Relaxed surfaces of Sr2CaSbO6 (P21/c)

Miller indices refer to the conventional cell with roughly a = 5.9 Å, b = 6.0 Å, c = 10.2 Å, beta = 125.1°. A slab's termination, or an adsorbate's site, needn't be the most stable one. Unless it was free, the lattice is the bulk crystal's, which may come from another functional.

A (11-1) slab (4 Ca, 24 O, 4 Sb and 8 Sr atoms, net moment 1.9 μB), relaxed in RPBE with the first 16 atoms held:
40
Lattice="8.4628 0 0 -0.0132 8.5016 0 0 0 23.6976" pbc="T T F"
Sr 6.357 1.717 10.283
O 0.439 4.418 10.338
O 4.57 8.015 10.306
Sr 6.304 6.083 10.401
O 6.502 3.811 11.748
O 3.76 1.739 11.949
O 0.345 2.076 11.953
O 2.264 7.768 12.035
Ca 4.212 4.041 12.278
Sb 8.443 4.041 12.278
Sb 4.205 8.292 12.278
Ca 8.436 8.292 12.278
O 6.159 0.314 12.521
O 8.078 6.006 12.603
O 4.664 6.343 12.606
O 1.921 4.271 12.808
O 8.311 6.666 7.424
O 2.29 3.87 7.816
O 4.062 6.074 7.826
O 7.941 1.605 7.959
Ca 8.435 4.233 7.962
Ca 4.11 8.352 8.1
Sb 4.225 4.128 8.223
O 6.188 4.334 8.344
Sb 0.119 8.34 8.254
O 4.434 2.133 8.352
O 1.99 0.013 8.688
O 7.839 8.043 10.019
Sr 2.164 2.28 10.1
O 3.85 4.382 10.125
Sr 2.244 6.225 10.1
Sr 2.255 2.081 14.015
Sr 2.341 6.345 14.05
O 7.941 3.664 14.239
O 3.819 0.062 14.266
Sr 6.11 1.945 14.335
Sr 6.339 5.653 14.305
O 4.529 3.784 14.56
O 0.557 8.324 14.842
O 7.721 8.203 15.215

A (11-1) slab (4 Ca, 24 O, 4 Sb and 8 Sr atoms, net moment 0.7 μB), relaxed in RPBE with the first 21 atoms held:
40
Lattice="8.4628 0 0 -0.0132 8.5016 0 0 0 23.6976" pbc="T T F"
O 7.721 8.203 7.232
O 0.557 8.324 7.606
O 4.529 3.784 7.888
Sr 6.11 1.945 8.113
Sr 6.339 5.653 8.143
O 3.819 0.062 8.182
O 7.941 3.664 8.209
Sr 2.255 2.081 8.433
Sr 2.341 6.345 8.397
O 1.921 4.271 9.64
O 8.078 6.006 9.844
O 4.664 6.343 9.841
O 6.159 0.314 9.927
Ca 4.212 4.041 10.17
Sb 8.443 4.041 10.17
Sb 4.205 8.292 10.17
Ca 8.436 8.292 10.17
O 2.264 7.768 10.413
O 3.76 1.739 10.498
O 0.345 2.076 10.495
O 6.502 3.811 10.699
Sr 6.267 6.002 12.044
Sr 6.248 1.8 12.181
O 0.402 4.414 12.196
O 4.573 8.011 12.184
O 3.832 4.369 12.333
Sr 2.125 2.271 12.366
Sr 2.211 6.222 12.356
O 7.804 8.016 12.41
O 1.937 8.498 13.76
O 4.377 2.125 14.111
O 6.144 4.303 14.112
Sb 4.182 4.118 14.247
Sb 0.068 8.329 14.172
Ca 4.076 8.338 14.362
O 7.9 1.598 14.472
Ca 8.398 4.235 14.512
O 4.014 6.057 14.648
O 2.257 3.858 14.667
O 8.259 6.666 15.032

A (11-1) slab with N added as an adsorbate (4 Ca, 1 N, 24 O, 4 Sb and 8 Sr atoms, net moment 0.2 μB), relaxed in RPBE with the first 28 atoms held:
41
Lattice="8.4628 0 0 -0.0132 8.5016 0 0 0 23.6976" pbc="T T F"
O 8.311 6.666 6.174
O 2.29 3.87 6.566
O 4.062 6.074 6.576
O 7.941 1.605 6.709
Ca 8.435 4.233 6.712
Ca 4.11 8.352 6.85
Sb 4.225 4.128 6.973
Sb 0.119 8.34 7.004
O 4.434 2.133 7.102
O 6.188 4.334 7.094
O 1.99 0.013 7.438
O 7.839 8.043 8.769
Sr 2.164 2.28 8.85
O 3.85 4.382 8.875
Sr 2.244 6.225 8.85
Sr 6.357 1.717 9.033
O 0.439 4.418 9.088
O 4.57 8.015 9.056
Sr 6.304 6.083 9.151
O 6.502 3.811 10.498
O 3.76 1.739 10.699
O 0.345 2.076 10.703
O 2.264 7.768 10.785
Ca 4.212 4.041 11.028
Sb 8.443 4.041 11.028
Sb 4.205 8.292 11.028
Ca 8.436 8.292 11.028
O 6.159 0.314 11.271
O 8.096 6.043 11.417
O 4.594 6.313 11.417
O 1.949 4.3 11.525
Sr 2.388 2.202 12.823
Sr 2.418 6.31 12.786
O 3.796 0.081 13.019
O 7.949 3.647 12.984
Sr 6.088 1.94 13.097
Sr 6.306 5.553 13.06
O 4.464 3.73 13.309
O 0.301 8.242 13.834
O 7.809 7.489 14.679
N 7.899 0.438 14.797

A (11-1) slab with N added as an adsorbate (4 Ca, 1 N, 24 O, 4 Sb and 8 Sr atoms, net moment 0.8 μB), relaxed in RPBE with the first 28 atoms held:
41
Lattice="8.4628 0 0 -0.0132 8.5016 0 0 0 23.6976" pbc="T T F"
O 8.311 6.666 6.174
O 2.29 3.87 6.566
O 4.062 6.074 6.576
O 7.941 1.605 6.709
Ca 8.435 4.233 6.712
Ca 4.11 8.352 6.85
Sb 4.225 4.128 6.973
Sb 0.119 8.34 7.004
O 4.434 2.133 7.102
O 6.188 4.334 7.094
O 1.99 0.013 7.438
O 7.839 8.043 8.769
Sr 2.164 2.28 8.85
O 3.85 4.382 8.875
Sr 2.244 6.225 8.85
Sr 6.357 1.717 9.033
O 0.439 4.418 9.088
O 4.57 8.015 9.056
Sr 6.304 6.083 9.151
O 6.502 3.811 10.498
O 3.76 1.739 10.699
O 0.345 2.076 10.703
O 2.264 7.768 10.785
Ca 4.212 4.041 11.028
Sb 8.443 4.041 11.028
Sb 4.205 8.292 11.028
Ca 8.436 8.292 11.028
O 6.159 0.314 11.271
O 8.096 6.041 11.41
O 4.598 6.314 11.41
O 1.943 4.291 11.538
Sr 2.294 2.115 12.791
Sr 2.38 6.322 12.809
O 3.818 0.08 13.014
O 7.937 3.642 12.97
Sr 6.112 1.884 13.123
Sr 6.305 5.544 13.103
O 4.51 3.714 13.308
O 0.19 0.416 13.683
N 0.176 7.731 14.198
O 7.549 7.377 14.713

A (11-1) slab (4 Ca, 24 O, 4 Sb and 8 Sr atoms, net moment 0.8 μB), relaxed in RPBE with the first 28 atoms held:
40
Lattice="8.4628 0 0 -0.0132 8.5016 0 0 0 23.6976" pbc="T T F"
O 8.311 6.666 6.174
O 2.29 3.87 6.566
O 4.062 6.074 6.576
O 7.941 1.605 6.709
Ca 8.435 4.233 6.712
Ca 4.11 8.352 6.85
Sb 4.225 4.128 6.973
Sb 0.119 8.34 7.004
O 4.434 2.133 7.102
O 6.188 4.334 7.094
O 1.99 0.013 7.438
O 7.839 8.043 8.769
Sr 2.164 2.28 8.85
O 3.85 4.382 8.875
Sr 2.244 6.225 8.85
Sr 6.357 1.717 9.033
O 0.439 4.418 9.088
O 4.57 8.015 9.056
Sr 6.304 6.083 9.151
O 6.502 3.811 10.498
O 3.76 1.739 10.699
O 0.345 2.076 10.703
O 2.264 7.768 10.785
Ca 4.212 4.041 11.028
Sb 8.443 4.041 11.028
Sb 4.205 8.292 11.028
Ca 8.436 8.292 11.028
O 6.159 0.314 11.271
O 8.098 6.038 11.375
O 4.6 6.317 11.398
O 1.946 4.286 11.54
Sr 2.274 2.096 12.771
Sr 2.326 6.35 12.793
O 3.824 0.078 13.015
O 7.951 3.673 12.987
Sr 6.118 1.937 13.093
Sr 6.333 5.647 13.056
O 4.533 3.756 13.317
O 0.551 8.346 13.605
O 7.721 8.22 13.989

A (11-1) slab with C added as an adsorbate (1 C, 4 Ca, 24 O, 4 Sb and 8 Sr atoms), relaxed in RPBE with the first 21 atoms held:
41
Lattice="8.4628 0 0 -0.0132 8.5016 0 0 0 23.6976" pbc="T T F"
O 7.721 8.203 7.232
O 0.557 8.324 7.606
O 4.529 3.784 7.888
Sr 6.11 1.945 8.113
Sr 6.339 5.653 8.143
O 3.819 0.062 8.182
O 7.941 3.664 8.209
Sr 2.255 2.081 8.433
Sr 2.341 6.345 8.397
O 1.921 4.271 9.64
O 8.078 6.006 9.844
O 4.664 6.343 9.841
O 6.159 0.314 9.927
Ca 4.212 4.041 10.17
Sb 8.443 4.041 10.17
Sb 4.205 8.292 10.17
Ca 8.436 8.292 10.17
O 2.264 7.768 10.413
O 3.76 1.739 10.498
O 0.345 2.076 10.495
O 6.502 3.811 10.699
Sr 6.35 6.108 11.907
Sr 6.38 1.713 12.042
O 0.444 4.47 12.159
O 4.566 7.947 12.201
Sr 2.033 2.237 12.293
Sr 2.053 6.357 12.333
O 7.996 7.9 12.542
O 3.714 4.357 12.65
O 1.984 0.168 13.814
O 8.244 1.983 13.835
O 4.769 2.015 14.092
O 6.222 4.871 14.142
Sb 0.08 0.101 14.348
Ca 8.314 4.115 14.342
Ca 4.049 8.376 14.325
Sb 4.512 3.949 14.398
O 1.044 6.022 15.156
O 3.317 6.158 15.156
O 2.256 4.16 15.335
C 2.208 5.477 15.254

A (11-1) slab with O added as an adsorbate (4 Ca, 25 O, 4 Sb and 8 Sr atoms, net moment 2 μB), relaxed in RPBE with the first 28 atoms held:
41
Lattice="8.4628 0 0 -0.0132 8.5016 0 0 0 23.6976" pbc="T T F"
O 8.311 6.666 6.174
O 2.29 3.87 6.566
O 4.062 6.074 6.576
O 7.941 1.605 6.709
Ca 8.435 4.233 6.712
Ca 4.11 8.352 6.85
Sb 4.225 4.128 6.973
Sb 0.119 8.34 7.004
O 4.434 2.133 7.102
O 6.188 4.334 7.094
O 1.99 0.013 7.438
O 7.839 8.043 8.769
Sr 2.164 2.28 8.85
O 3.85 4.382 8.875
Sr 2.244 6.225 8.85
Sr 6.357 1.717 9.033
O 0.439 4.418 9.088
O 4.57 8.015 9.056
Sr 6.304 6.083 9.151
O 6.502 3.811 10.498
O 3.76 1.739 10.699
O 0.345 2.076 10.703
O 2.264 7.768 10.785
Ca 4.212 4.041 11.028
Sb 8.443 4.041 11.028
Sb 4.205 8.292 11.028
Ca 8.436 8.292 11.028
O 6.159 0.314 11.271
O 8.142 6.051 11.348
O 4.625 6.304 11.441
O 1.966 4.267 11.524
Sr 2.098 1.969 12.724
Sr 2.266 6.378 12.832
O 3.844 0.096 13.012
O 7.943 3.702 12.98
Sr 6.316 1.811 13.115
Sr 6.491 5.935 13.059
O 0.53 8.386 13.478
O 4.825 3.889 13.62
O 3.473 4.047 13.897
O 7.666 8.205 13.932
